Relaxed structures from a DFT study of Cr on Hf's site in HfZrO4 (P21)

They can include metastable forms and reference structures, such as a clean host or a free molecule. Learned potentials proposed many of the starting structures, and made any amorphous part.

A periodic cell (CrHf15O64Zr16, charge +2), relaxed in HSE06:
96
Lattice="-0.0046 0 10.5321 10.0993 0 5.2652 -0.0023 10.1551 5.266" pbc="T T T"
O 0.058 1.081 0.905
O 2.093 0.558 1.968
Zr 1.217 2.484 2.437
O 2.872 3.252 3.314
O 0.066 1.282 3.7
O 5.213 1.271 3.823
O 0.206 6.479 3.88
O 0.201 3.851 4.036
O 2.816 0.775 4.534
O 7.872 0.753 4.517
O 2.842 5.861 4.527
Hf 3.869 2.539 5.087
Hf 6.243 0.007 5.404
Hf 1.174 5.096 5.434
O 2.219 3.337 5.964
O 7.241 3.254 5.981
O 2.161 8.529 5.997
O 4.879 1.245 6.431
O 4.914 6.33 6.463
O 4.884 3.784 6.697
O 2.221 5.889 7.147
O 2.193 0.743 7.235
O 7.267 0.76 7.151
O 7.286 5.846 7.17
Zr 6.246 2.525 7.725
Zr 1.166 2.567 7.69
Zr 6.286 7.614 7.749
Zr 1.162 7.599 7.838
Zr 3.871 5.074 8.034
Zr 8.954 5.091 8.069
Zr 3.874 10.132 8.074
O 2.857 3.262 8.64
O 7.891 3.34 8.606
O 2.873 8.337 8.631
O 7.992 8.361 8.668
O 4.978 1.251 9.103
O 0.178 6.349 9.146
O 5.244 6.336 9.095
O 0.181 3.841 9.307
O 5.263 3.822 9.319
O 5.252 8.88 9.316
O 0.146 8.88 9.444
O 7.771 0.814 9.766
O 2.858 5.799 9.804
O 7.946 5.856 9.824
O 2.298 0.6 9.984
Hf 8.908 2.552 10.306
Hf 3.906 7.57 10.338
Hf 3.933 2.662 10.378
Hf 8.938 7.658 10.437
Hf 6.176 0.008 10.7
Hf 1.187 5.02 10.684
Hf 6.283 5.089 10.684
Hf 1.202 10.119 10.714
O 2.214 3.248 11.24
O 7.242 3.291 11.247
O 2.28 8.378 11.274
O 7.272 8.391 11.296
O 9.93 1.239 11.563
O 4.759 1.256 11.701
O 4.889 6.339 11.734
O 9.93 6.351 11.766
O 4.874 3.817 11.928
O 9.902 3.815 11.922
O 4.901 8.862 11.933
O 9.934 8.832 12.093
O 7.179 0.779 12.422
O 2.207 5.785 12.423
O 7.24 5.822 12.447
Zr 6.228 2.566 13.006
Zr 1.284 7.543 12.973
Zr 6.253 7.593 13.012
Zr 3.881 10.072 13.194
Zr 8.856 0.036 13.252
Zr 3.882 5.072 13.337
Zr 8.923 5.086 13.332
Zr 8.854 10.086 13.358
O 7.86 3.34 13.909
O 2.873 8.359 13.925
O 7.903 8.332 13.951
O 10.01 1.453 14.065
O 5.218 6.356 14.393
O 5.206 3.824 14.592
O 5.233 8.882 14.586
O 0.237 9.193 14.949
O 7.899 5.842 15.089
Hf 8.933 2.5 15.547
Hf 3.93 7.58 15.624
Hf 8.908 7.578 15.704
Hf 6.264 5.034 15.978
Cr 1.24 9.987 16.139
O 7.288 8.447 16.575
O 9.949 6.287 17.01
O 9.909 3.692 17.205
O 4.857 8.855 17.212
O 10.007 8.847 17.355

A periodic cell (CrHf15O64Zr16, charge +1, net moment 1 μB), relaxed in HSE06:
96
Lattice="-0.0046 0 10.5321 10.0993 0 5.2652 -0.0023 10.1551 5.266" pbc="T T T"
O 2.097 0.533 1.946
Zr 1.178 2.512 2.44
O 2.87 3.235 3.312
O 0.113 1.269 3.747
O 5.226 1.262 3.828
O 0.202 6.397 3.876
O 0.196 3.819 4.043
O 2.833 0.752 4.522
O 7.875 0.753 4.531
O 2.857 5.821 4.556
Hf 3.868 2.533 5.082
Hf 1.17 5.082 5.438
O 7.24 3.25 5.98
O 2.209 3.305 5.961
O 2.184 8.402 5.991
O 10.086 1.159 6.283
O 4.875 1.242 6.434
O 4.893 6.322 6.465
O 4.876 3.782 6.696
O 2.193 0.732 7.225
O 7.247 0.748 7.172
O 2.197 5.825 7.182
O 7.253 5.81 7.178
Zr 6.236 2.524 7.723
Zr 1.167 2.565 7.706
Zr 6.275 7.596 7.744
Zr 1.184 7.602 7.79
Zr 3.874 5.066 8.05
Zr 8.936 5.09 8.076
Zr 3.909 10.111 8.092
O 2.871 3.235 8.646
O 7.901 3.301 8.604
O 2.887 8.314 8.636
O 7.961 8.338 8.636
O 4.997 1.253 9.113
O 5.237 6.336 9.105
O 0.192 6.359 9.152
O 5.267 3.821 9.326
O 0.189 3.852 9.329
O 5.243 8.876 9.331
O 0.178 8.89 9.375
O 7.815 0.781 9.771
O 2.868 5.785 9.83
O 7.94 5.842 9.818
O 2.339 0.538 9.954
Hf 8.908 2.537 10.326
Hf 3.934 2.658 10.394
Hf 3.882 7.573 10.366
Hf 8.99 7.685 10.383
Hf 1.18 5.063 10.718
Hf 6.284 5.096 10.693
Hf 1.191 10.134 10.697
Hf 6.252 10.15 10.681
O 7.238 3.277 11.241
O 2.211 3.258 11.252
O 2.247 8.38 11.282
O 7.293 8.387 11.279
O 9.942 1.256 11.606
O 4.755 1.242 11.71
O 4.891 6.339 11.736
O 9.928 6.365 11.763
O 4.878 3.811 11.936
O 9.903 3.82 11.935
O 4.908 8.861 11.943
O 9.981 8.878 12.003
O 7.197 0.756 12.434
O 2.184 5.816 12.461
O 7.24 5.807 12.455
Zr 6.249 2.553 13.012
Zr 1.204 7.637 13.047
Zr 6.266 7.593 13.011
Zr 3.877 10.071 13.214
Zr 8.917 0.016 13.309
Zr 3.859 5.08 13.334
Zr 8.932 5.093 13.345
Zr 8.897 10.118 13.313
O 7.874 3.334 13.903
O 2.912 8.325 13.891
O 7.94 8.337 13.901
O 10.06 1.441 14.132
O 5.224 6.346 14.384
O 5.207 3.811 14.594
O 5.242 8.883 14.594
O 0.23 9.036 14.729
O 7.903 5.846 15.093
Hf 8.951 2.497 15.578
Hf 3.906 7.583 15.631
Hf 8.929 7.606 15.67
Hf 6.254 5.037 15.967
Hf 6.202 10.151 15.976
Cr 1.306 10.021 16.23
O 7.265 8.398 16.534
O 9.924 6.329 17.03
O 9.911 3.747 17.214
O 4.877 8.854 17.225
O 9.959 8.872 17.264

A periodic cell (CrHf15O64Zr16, net moment 2 μB), relaxed in HSE06:
96
Lattice="-0.0046 0 10.5321 10.0993 0 5.2652 -0.0023 10.1551 5.266" pbc="T T T"
O 2.19 0.667 1.916
Zr 1.195 2.505 2.426
O 2.867 3.246 3.327
O 0.137 1.268 3.763
O 5.223 1.26 3.836
O 0.19 6.383 3.872
O 0.185 3.816 4.053
O 2.844 0.749 4.534
O 7.873 0.738 4.544
O 2.855 5.817 4.565
Hf 3.865 2.531 5.094
Hf 1.171 5.075 5.438
O 2.2 3.297 5.965
O 7.237 3.251 5.976
O 2.201 8.417 5.994
O 10.069 1.168 6.315
O 4.861 1.25 6.458
O 4.882 6.326 6.471
O 4.873 3.791 6.7
O 2.175 0.725 7.194
O 7.253 0.748 7.175
O 2.188 5.819 7.186
O 7.236 5.795 7.187
Zr 1.161 2.548 7.719
Zr 6.223 2.522 7.734
Zr 1.187 7.606 7.771
Zr 6.264 7.596 7.751
Zr 3.863 5.056 8.068
Zr 8.925 5.083 8.079
Zr 3.889 10.133 8.067
O 2.863 3.231 8.628
O 7.895 3.289 8.611
O 2.88 8.331 8.629
O 7.958 8.331 8.626
O 5.098 1.241 9.109
O 5.225 6.327 9.11
O 0.178 6.364 9.137
O 0.183 3.848 9.333
O 5.223 3.788 9.346
O 0.186 8.89 9.342
O 5.247 8.867 9.344
O 7.858 0.759 9.78
O 2.845 5.812 9.825
O 7.92 5.836 9.825
O 2.609 0.656 9.924
Hf 8.911 2.534 10.333
Hf 3.854 2.536 10.389
Hf 3.873 7.593 10.374
Hf 8.983 7.68 10.37
Hf 1.168 5.077 10.72
Hf 6.253 5.07 10.694
Hf 1.186 10.146 10.684
Hf 6.233 10.151 10.701
O 7.242 3.274 11.241
O 2.203 3.307 11.252
O 2.218 8.373 11.268
O 7.284 8.383 11.273
O 9.935 1.261 11.628
O 4.843 1.246 11.723
O 4.875 6.337 11.733
O 9.921 6.363 11.752
O 4.864 3.791 11.947
O 9.905 3.817 11.943
O 4.88 8.877 11.971
O 9.991 8.886 11.966
O 7.228 0.745 12.438
O 2.173 5.819 12.467
O 7.222 5.8 12.456
Zr 6.24 2.542 13.005
Zr 1.185 7.648 13.039
Zr 6.247 7.605 13.008
Zr 8.928 0.013 13.318
Zr 3.852 5.071 13.329
Zr 8.916 5.087 13.341
Zr 3.822 10.108 13.309
Zr 8.919 10.132 13.292
O 7.883 3.317 13.898
O 2.905 8.303 13.885
O 7.937 8.341 13.885
O 10.093 1.408 14.181
O 5.219 6.341 14.381
O 5.211 3.804 14.6
O 5.242 8.87 14.611
O 0.254 8.995 14.658
O 7.897 5.841 15.094
Hf 8.946 2.494 15.592
Hf 3.896 7.591 15.636
Hf 8.926 7.616 15.65
Hf 6.245 5.041 15.969
Hf 6.227 10.146 15.971
Cr 1.32 10.037 16.153
O 7.26 8.373 16.531
O 9.908 6.339 17.029
O 9.902 3.757 17.217
O 4.886 8.859 17.234
O 9.937 8.882 17.228

A periodic cell (CrHf15O64Zr16, charge -1, net moment 3 μB), relaxed in HSE06:
96
Lattice="-0.0046 0 10.5321 10.0993 0 5.2652 -0.0023 10.1551 5.266" pbc="T T T"
O 2.172 0.664 1.913
Zr 1.174 2.504 2.413
O 2.87 3.228 3.32
O 0.169 1.276 3.811
O 5.219 1.265 3.841
O 0.192 6.378 3.868
O 0.183 3.82 4.055
O 2.859 0.729 4.546
O 7.867 0.74 4.55
O 2.872 5.783 4.569
Hf 3.859 2.529 5.092
Hf 1.182 -0.001 5.419
Hf 6.216 0.003 5.446
Hf 1.178 5.076 5.439
O 2.184 3.276 5.955
O 7.238 3.262 5.975
O 2.226 8.292 5.984
O 9.93 1.261 6.432
O 4.85 1.27 6.472
O 4.882 6.332 6.473
O 4.871 3.804 6.694
O 2.158 0.715 7.183
O 7.224 0.729 7.191
O 2.172 5.773 7.205
O 7.23 5.793 7.191
Zr 1.159 2.54 7.729
Zr 6.222 2.53 7.734
Zr 1.204 7.607 7.75
Zr 6.254 7.608 7.745
Zr 8.939 0.013 8.021
Zr 3.868 5.059 8.08
Zr 8.925 5.094 8.079
Zr 3.871 10.146 8.053
O 2.868 3.24 8.605
O 7.91 3.278 8.605
O 2.891 8.325 8.621
O 7.953 8.323 8.618
O 0.011 1.397 8.955
O 5.193 1.251 9.116
O 5.232 6.336 9.115
O 0.179 6.365 9.133
O 0.185 3.847 9.336
O 5.216 3.787 9.341
O 0.194 8.896 9.322
O 5.249 8.875 9.336
O 7.895 0.747 9.795
O 2.853 5.819 9.83
O 7.916 5.824 9.829
O 2.782 0.686 9.852
Hf 8.919 2.539 10.344
Hf 3.816 2.476 10.362
Hf 3.877 7.611 10.38
Hf 8.972 7.666 10.365
Hf 6.236 0 10.7
Hf 1.167 5.095 10.717
Hf 6.235 5.062 10.699
O 2.194 3.304 11.241
O 7.244 3.271 11.236
O 2.195 8.355 11.25
O 7.274 8.378 11.256
O 4.859 1.255 11.736
O 9.925 1.27 11.659
O 4.869 6.338 11.731
O 9.917 6.36 11.749
O 9.908 3.817 11.948
O 9.989 8.895 11.948
O 4.878 3.798 11.962
O 4.873 8.881 11.963
O 7.231 0.739 12.44
O 2.168 5.812 12.471
O 7.224 5.802 12.452
Zr 6.234 2.542 13.005
Zr 6.239 7.618 12.998
Zr 1.178 7.654 13.029
Zr 8.927 0.016 13.331
Zr 3.853 5.06 13.323
Zr 8.911 5.089 13.341
Zr 3.807 10.144 13.377
O 7.882 3.32 13.889
O 2.905 8.294 13.873
O 7.94 8.34 13.865
O 5.229 6.332 14.37
O 5.212 3.8 14.606
O 5.253 8.871 14.605
O 0.235 8.966 14.633
O 7.902 5.844 15.097
Hf 8.945 2.504 15.616
Hf 3.9 7.589 15.628
Hf 8.928 7.634 15.629
Hf 6.241 5.05 15.964
Cr 1.278 9.956 16.161
O 7.255 8.365 16.519
O 9.905 6.366 17.023
O 9.915 3.817 17.215
O 4.888 8.872 17.226
O 9.927 8.899 17.217

A periodic cell (CrHf15O64Zr16, charge -2, net moment 4 μB), relaxed in HSE06:
96
Lattice="-0.0046 0 10.5321 10.0993 0 5.2652 -0.0023 10.1551 5.266" pbc="T T T"
O 2.177 0.735 1.907
Zr 1.158 2.521 2.416
Zr 3.843 0.017 2.776
O 2.877 3.228 3.318
O 5.216 1.275 3.837
O 0.208 1.288 3.874
O 0.202 6.382 3.876
O 0.18 3.838 4.058
O 2.871 0.722 4.559
O 7.874 0.746 4.56
O 2.903 5.723 4.571
Hf 3.855 2.539 5.085
Hf 1.17 0.021 5.422
Hf 6.211 0.003 5.44
Hf 1.185 5.092 5.454
O 2.166 3.25 5.944
O 7.234 3.264 5.973
O 2.222 8.004 6.009
O 4.839 1.278 6.469
O 4.872 6.33 6.48
O 9.736 1.386 6.615
O 4.869 3.805 6.69
O 2.147 0.711 7.188
O 7.162 0.681 7.214
O 7.226 5.8 7.195
O 2.119 5.665 7.263
Zr 6.233 2.532 7.732
Zr 1.159 2.556 7.735
Zr 1.187 7.621 7.712
Zr 6.237 7.627 7.737
Zr 8.947 0.036 8.026
Zr 3.835 0.011 8.099
Zr 3.864 5.061 8.083
Zr 8.926 5.112 8.085
O 2.88 3.235 8.597
O 7.917 3.284 8.604
O 2.875 8.347 8.615
O 7.934 8.335 8.611
O 0.028 1.401 8.996
O 5.239 1.275 9.118
O 0.174 6.378 9.142
O 5.233 6.353 9.114
O 5.221 3.805 9.338
O 0.192 3.858 9.332
O 0.182 8.916 9.307
O 5.243 8.887 9.316
O 2.877 0.732 9.793
O 7.912 0.75 9.806
O 2.864 5.826 9.838
O 7.92 5.832 9.833
Hf 3.828 2.495 10.355
Hf 8.931 2.554 10.351
Hf 3.871 7.628 10.363
Hf 8.987 7.691 10.364
Hf 6.23 0.01 10.69
Hf 1.163 5.122 10.718
Hf 6.238 5.076 10.695
O 2.193 3.32 11.235
O 7.243 3.275 11.233
O 2.18 8.356 11.238
O 7.251 8.361 11.234
O 4.868 1.269 11.731
O 9.91 1.287 11.698
O 4.865 6.347 11.725
O 9.888 6.357 11.756
O 9.899 3.822 11.945
O 4.859 8.881 11.933
O 9.948 8.907 11.924
O 4.887 3.807 11.963
O 7.222 0.733 12.444
O 2.167 5.822 12.475
O 7.215 5.797 12.458
Zr 6.235 2.544 13.005
Zr 6.234 7.631 12.987
Zr 1.165 7.679 13.013
Zr 8.931 0.028 13.332
Zr 3.851 5.059 13.317
Zr 8.913 5.1 13.345
O 7.886 3.317 13.885
O 2.904 8.302 13.87
O 7.933 8.321 13.86
O 5.237 6.334 14.366
O 0.213 8.94 14.539
O 5.224 3.804 14.603
O 5.26 8.891 14.576
O 7.908 5.831 15.107
Hf 8.945 2.522 15.63
Hf 3.894 7.572 15.613
Hf 8.922 7.648 15.618
Hf 6.235 5.058 15.968
Cr 1.308 10.023 16.027
O 7.232 8.361 16.505
O 9.9 6.399 17.03
O 9.933 3.879 17.204
O 4.859 8.886 17.203
O 9.904 8.923 17.181

A periodic cell (CrHf15O64Zr16, charge -3, net moment 5 μB), relaxed in HSE06:
96
Lattice="-0.0046 0 10.5321 10.0993 0 5.2652 -0.0023 10.1551 5.266" pbc="T T T"
O 2.185 0.768 1.894
Zr 1.158 2.532 2.416
Zr 3.833 0.042 2.782
O 2.882 3.238 3.315
O 5.223 1.283 3.838
O 0.207 1.278 3.855
O 0.214 6.382 3.877
O 0.187 3.828 4.055
O 7.871 0.74 4.559
O 2.867 0.762 4.566
O 2.916 5.713 4.581
Hf 3.868 2.563 5.086
Hf 1.181 0.013 5.413
Hf 1.186 5.091 5.466
O 2.167 3.248 5.944
O 7.249 3.259 5.97
O 2.226 7.985 6.016
O 4.842 1.278 6.462
O 4.924 6.337 6.451
O 9.752 1.376 6.597
O 4.883 3.805 6.648
O 2.148 0.716 7.19
O 7.17 0.687 7.205
O 7.24 5.79 7.194
O 2.059 5.647 7.264
Zr 6.219 2.539 7.727
Zr 1.168 2.558 7.733
Zr 1.204 7.59 7.718
Zr 6.193 7.612 7.739
Zr 8.945 0.028 8.021
Zr 3.83 0.001 8.093
Zr 3.891 5.101 8.091
Zr 8.926 5.107 8.092
O 2.851 3.236 8.624
O 7.923 3.272 8.596
O 7.923 8.331 8.616
O 2.806 8.461 8.647
O 0.023 1.394 8.982
O 5.235 1.256 9.102
O 0.158 6.375 9.144
O 5.363 6.316 9.202
O 5.244 3.772 9.332
O 0.183 3.859 9.338
O 0.157 8.913 9.325
O 5.224 8.892 9.305
O 2.878 0.716 9.795
O 7.906 0.745 9.802
O 7.96 5.795 9.85
O 2.831 5.879 9.862
Hf 3.815 2.493 10.335
Hf 8.934 2.546 10.345
Hf 3.861 7.613 10.327
Hf 8.977 7.677 10.358
Hf 6.226 0.008 10.692
Hf 1.157 5.125 10.716
Hf 6.232 5.071 10.702
Hf 6.205 10.151 10.705
O 2.201 3.337 11.243
O 7.254 3.257 11.236
O 7.253 8.359 11.234
O 2.198 8.374 11.26
O 4.877 1.281 11.721
O 9.915 1.275 11.679
O 4.848 6.352 11.743
O 9.867 6.356 11.756
O 9.892 3.812 11.94
O 4.866 8.883 11.935
O 9.955 8.895 11.934
O 4.887 3.813 11.953
O 7.224 0.736 12.445
O 2.155 5.824 12.49
O 7.211 5.798 12.461
Zr 6.236 2.551 12.994
Zr 6.225 7.628 12.984
Zr 1.166 7.678 13.018
Zr 8.924 0.014 13.33
Zr 3.852 5.07 13.309
Zr 8.917 5.099 13.336
O 7.886 3.32 13.884
O 2.904 8.296 13.878
O 7.919 8.328 13.86
O 5.238 6.334 14.36
O 0.209 8.936 14.549
O 5.236 3.812 14.578
O 5.258 8.886 14.581
O 7.905 5.84 15.097
Hf 8.948 2.514 15.623
Hf 3.902 7.568 15.619
Hf 8.911 7.649 15.62
Hf 6.247 5.047 15.958
Cr 1.295 10.022 16.034
O 7.233 8.375 16.514
O 9.902 6.404 17.029
O 9.931 3.875 17.206
O 4.834 8.893 17.2
O 9.908 8.916 17.19

A periodic cell (CrHf15O64Zr16, charge -4, net moment 2 μB), relaxed in HSE06:
96
Lattice="-0.0046 0 10.5321 10.0993 0 5.2652 -0.0023 10.1551 5.266" pbc="T T T"
Zr 1.155 2.599 2.433
O 2.84 3.332 3.404
O 5.223 1.262 3.837
O 0.39 1.258 3.907
O 0.187 6.344 3.878
O 0.151 3.831 4.06
O 2.912 0.678 4.577
O 7.88 0.736 4.562
O 2.867 5.798 4.582
Hf 3.865 2.522 5.089
Hf 1.172 0 5.42
Hf 1.183 5.073 5.463
O 2.188 3.25 5.967
O 7.243 3.271 5.974
O 2.218 8.226 5.968
Cr 1.243 9.992 5.968
O 10.039 1.308 6.443
O 4.837 1.267 6.475
O 4.855 6.332 6.476
O 4.872 3.796 6.726
O 2.145 0.706 7.184
O 7.218 0.745 7.158
O 2.176 5.731 7.209
O 7.206 5.809 7.192
Zr 1.154 2.531 7.741
Zr 6.224 2.508 7.744
Zr 6.198 7.619 7.745
Zr 1.162 7.693 7.704
Zr 9.015 0.054 8.043
Zr 3.816 0.003 8.126
Zr 3.837 5.039 8.119
Zr 8.887 5.116 8.097
Zr 3.807 10.117 8.063
O 2.844 3.228 8.63
O 7.831 3.365 8.636
O 2.939 8.282 8.631
O 7.876 8.324 8.608
O 0.005 1.402 8.966
O 5.259 1.239 9.1
O 5.227 6.313 9.124
O 0.148 6.378 9.146
O 0.154 8.892 9.334
O 5.261 8.866 9.332
O 5.153 3.765 9.417
O 0.178 3.855 9.36
O 2.871 0.715 9.789
O 7.933 0.757 9.814
O 2.835 5.837 9.84
O 7.887 5.822 9.843
Hf 8.931 2.505 10.3
Hf 8.948 7.657 10.334
Hf 3.736 2.403 10.45
Hf 3.876 7.614 10.379
Hf 6.218 5.021 10.71
Hf 1.137 5.155 10.722
Hf 6.216 10.144 10.721
O 2.193 3.454 11.25
O 2.174 8.329 11.238
O 7.202 8.332 11.226
O 7.285 3.273 11.252
O 4.997 1.276 11.685
O 9.918 1.274 11.683
O 4.853 6.317 11.731
O 9.91 6.335 11.739
O 9.784 8.835 11.843
O 4.853 8.877 11.947
O 4.91 3.793 12.046
O 9.927 3.812 11.967
O 2.516 1.143 12.347
O 7.258 0.708 12.445
O 2.147 5.833 12.492
O 7.224 5.795 12.466
Zr 6.258 2.509 13.012
Zr 6.237 7.621 12.989
Zr 1.143 7.678 13.031
Zr 3.839 5.071 13.339
Zr 8.923 5.091 13.34
O 7.902 3.306 13.895
O 2.902 8.292 13.854
O 7.873 8.344 13.899
O 5.23 6.323 14.374
O 0.138 8.861 14.463
O 5.219 3.792 14.645
O 5.236 8.874 14.594
O 7.888 5.821 15.104
Hf 8.953 2.497 15.635
Hf 3.872 7.598 15.625
Hf 8.896 7.639 15.611
Hf 6.257 10.151 15.94
Hf 6.222 5.055 15.983
O 7.22 8.342 16.52
O 9.869 6.4 17.045
O 9.872 3.862 17.214
O 4.859 8.889 17.202
O 9.893 8.912 17.154
Zr 8.951 10.151 18.598

A periodic cell (CrHf15O64Zr16, charge +2), relaxed in DD-RSH-CAM:
96
Lattice="-0.0046 0 10.5321 10.0993 0 5.2652 -0.0023 10.1551 5.266" pbc="T T T"
O 0.07 1.081 0.9
O 2.108 0.583 1.966
Zr 1.22 2.473 2.437
O 2.854 3.267 3.331
O 0.033 1.29 3.669
O 5.193 1.265 3.8
O 0.188 6.484 3.858
O 0.18 3.856 4.056
O 2.8 0.79 4.525
O 7.851 0.774 4.5
Hf 3.864 2.525 5.09
Hf 1.181 5.09 5.431
O 7.258 3.268 5.996
O 2.24 3.361 5.984
O 2.158 8.556 6.013
O 4.898 1.23 6.411
O 4.93 6.321 6.439
O 4.903 3.775 6.715
O 7.287 0.776 7.136
O 2.25 5.921 7.126
O 2.216 0.761 7.229
O 7.313 5.873 7.151
Zr 6.254 2.513 7.726
Zr 1.173 2.555 7.69
Zr 1.163 7.586 7.842
Zr 6.289 7.603 7.753
Zr 3.867 5.061 8.025
Zr 8.954 5.083 8.066
Zr 3.865 10.119 8.067
O 7.87 3.365 8.619
O 2.839 3.283 8.656
O 2.85 8.358 8.65
O 7.975 8.385 8.691
O 4.951 1.25 9.078
O 0.16 6.344 9.126
O 5.226 6.33 9.068
O 0.166 3.833 9.32
O 5.252 3.818 9.337
O 5.244 8.87 9.329
O 0.131 8.875 9.47
O 7.74 0.838 9.751
O 2.842 5.816 9.782
O 7.928 5.877 9.807
O 2.254 0.612 9.985
Hf 8.903 2.542 10.303
Hf 3.909 7.557 10.334
Hf 3.938 2.653 10.379
Hf 8.931 7.642 10.445
Hf 1.194 5.003 10.674
Hf 6.294 5.078 10.68
Hf 1.215 10.1 10.726
Hf 6.251 10.146 10.665
O 2.231 3.26 11.253
O 7.262 3.31 11.262
O 2.31 8.394 11.295
O 7.294 8.409 11.318
O 9.948 1.233 11.543
O 4.777 1.244 11.682
O 4.909 6.327 11.712
O 9.946 6.341 11.75
O 4.888 3.801 11.942
O 9.925 3.809 11.939
O 4.922 8.851 11.947
O 9.93 8.819 12.13
O 7.199 0.794 12.406
O 2.233 5.795 12.397
O 7.263 5.839 12.434
Zr 6.235 2.551 13.008
Zr 1.303 7.522 12.973
Zr 6.258 7.575 13.013
Zr 8.848 0.029 13.25
Zr 3.884 10.052 13.184
Zr 3.881 5.051 13.333
Zr 8.921 5.071 13.325
Zr 8.838 10.069 13.369
O 7.845 3.355 13.921
O 2.857 8.376 13.936
O 9.99 1.456 14.044
O 7.873 8.347 13.979
O 5.195 6.352 14.37
O 5.195 3.814 14.606
O 5.219 8.873 14.599
O 2.818 5.878 15.033
O 0.223 9.202 14.996
O 7.882 5.855 15.071
Hf 8.929 2.49 15.546
Hf 3.917 7.57 15.622
Hf 8.9 7.562 15.708
Hf 6.27 5.019 15.975
Hf 6.176 10.146 15.965
Cr 1.231 9.991 16.133
O 7.311 8.468 16.601
O 9.971 6.277 16.994
O 9.925 3.685 17.218
O 4.867 8.844 17.229
O 10.034 8.846 17.391

A periodic cell (CrHf15O64Zr16, net moment 2 μB), relaxed in DD-RSH-CAM:
96
Lattice="-0.0046 0 10.5321 10.0993 0 5.2652 -0.0023 10.1551 5.266" pbc="T T T"
O 0.001 1.162 1.012
O 2.21 0.683 1.894
Zr 1.2 2.487 2.425
O 2.843 3.267 3.343
O 0.111 1.263 3.731
O 5.204 1.251 3.811
O 0.173 6.383 3.849
O 0.163 3.814 4.077
O 2.823 0.766 4.518
O 7.855 0.758 4.526
O 2.835 5.833 4.547
Hf 3.862 2.516 5.092
Hf 1.173 5.067 5.437
O 2.223 3.32 5.981
O 7.255 3.272 5.996
O 2.222 8.45 6.009
O 4.884 1.247 6.435
O 4.903 6.318 6.451
O 4.889 3.783 6.723
O 2.197 0.749 7.179
O 7.277 0.773 7.157
O 2.216 5.848 7.169
O 7.262 5.818 7.173
Zr 1.165 2.539 7.714
Zr 6.225 2.511 7.738
Zr 1.19 7.598 7.771
Zr 6.269 7.581 7.756
Zr 3.86 5.041 8.068
Zr 8.922 5.071 8.08
Zr 3.883 10.116 8.061
O 2.839 3.251 8.643
O 7.87 3.316 8.628
O 2.858 8.353 8.646
O 7.94 8.353 8.648
O 5.074 1.233 9.084
O 5.21 6.317 9.087
O 0.16 6.357 9.113
O 0.162 3.843 9.356
O 5.201 3.778 9.367
O 0.165 8.882 9.364
O 5.229 8.859 9.365
O 7.834 0.779 9.764
O 2.825 5.83 9.806
O 7.901 5.86 9.811
O 2.58 0.667 9.914
Hf 8.904 2.521 10.332
Hf 3.846 2.518 10.39
Hf 3.87 7.578 10.374
Hf 8.985 7.673 10.374
Hf 1.174 5.063 10.717
Hf 6.256 5.053 10.691
Hf 1.195 10.125 10.682
Hf 6.237 10.137 10.699
O 2.22 3.321 11.269
O 7.264 3.293 11.261
O 2.24 8.388 11.285
O 7.306 8.403 11.294
O 9.959 1.256 11.601
O 4.861 1.234 11.703
O 4.895 6.329 11.71
O 9.941 6.359 11.734
O 4.879 3.78 11.973
O 9.924 3.813 11.966
O 4.9 8.868 11.994
O 10.011 8.886 11.986
O 7.25 0.767 12.421
O 2.196 5.838 12.45
O 7.243 5.82 12.441
Zr 6.241 2.528 13.006
Zr 1.196 7.631 13.043
Zr 6.249 7.587 13.012
Zr 3.849 5.055 13.324
Zr 8.91 5.073 13.338
Zr 3.817 10.087 13.305
Zr 8.91 10.112 13.289
O 7.86 3.336 13.914
O 2.891 8.316 13.899
O 7.911 8.363 13.905
O 10.059 1.421 14.145
O 5.198 6.334 14.357
O 5.194 3.798 14.621
O 5.224 8.862 14.636
O 0.247 9.008 14.69
O 7.878 5.859 15.078
Hf 8.939 2.483 15.597
Hf 3.889 7.574 15.641
Hf 8.92 7.599 15.654
Hf 6.25 5.028 15.968
Hf 6.233 10.128 15.975
Cr 1.324 10.032 16.16
O 7.281 8.39 16.55
O 9.926 6.328 17.009
O 9.92 3.748 17.241
O 4.904 8.848 17.259
O 9.957 8.872 17.256
Zr 8.916 10.152 18.579
